Relaxed surfaces of Zr3Mg4 (R-3m)

Miller indices refer to the conventional cell with roughly a = 3.2 Å, c = 54.2 Å. A slab's termination, or an adsorbate's site, needn't be the most stable one. Unless it was free, the lattice is the bulk crystal's, which may come from another functional.

A (0001) slab (4 Mg and 3 Zr atoms), relaxed in r2SCAN:
7
Lattice="3.2036 0 0 -1.6018 2.7744 0 0 0 30.5844" pbc="T T F"
Mg 0 0 7.428
Mg 0 1.85 10.07
Zr 0 0 12.727
Zr 0 1.85 15.292
Zr 1.602 0.925 17.857
Mg 0 1.85 20.515
Mg 1.602 0.925 23.156
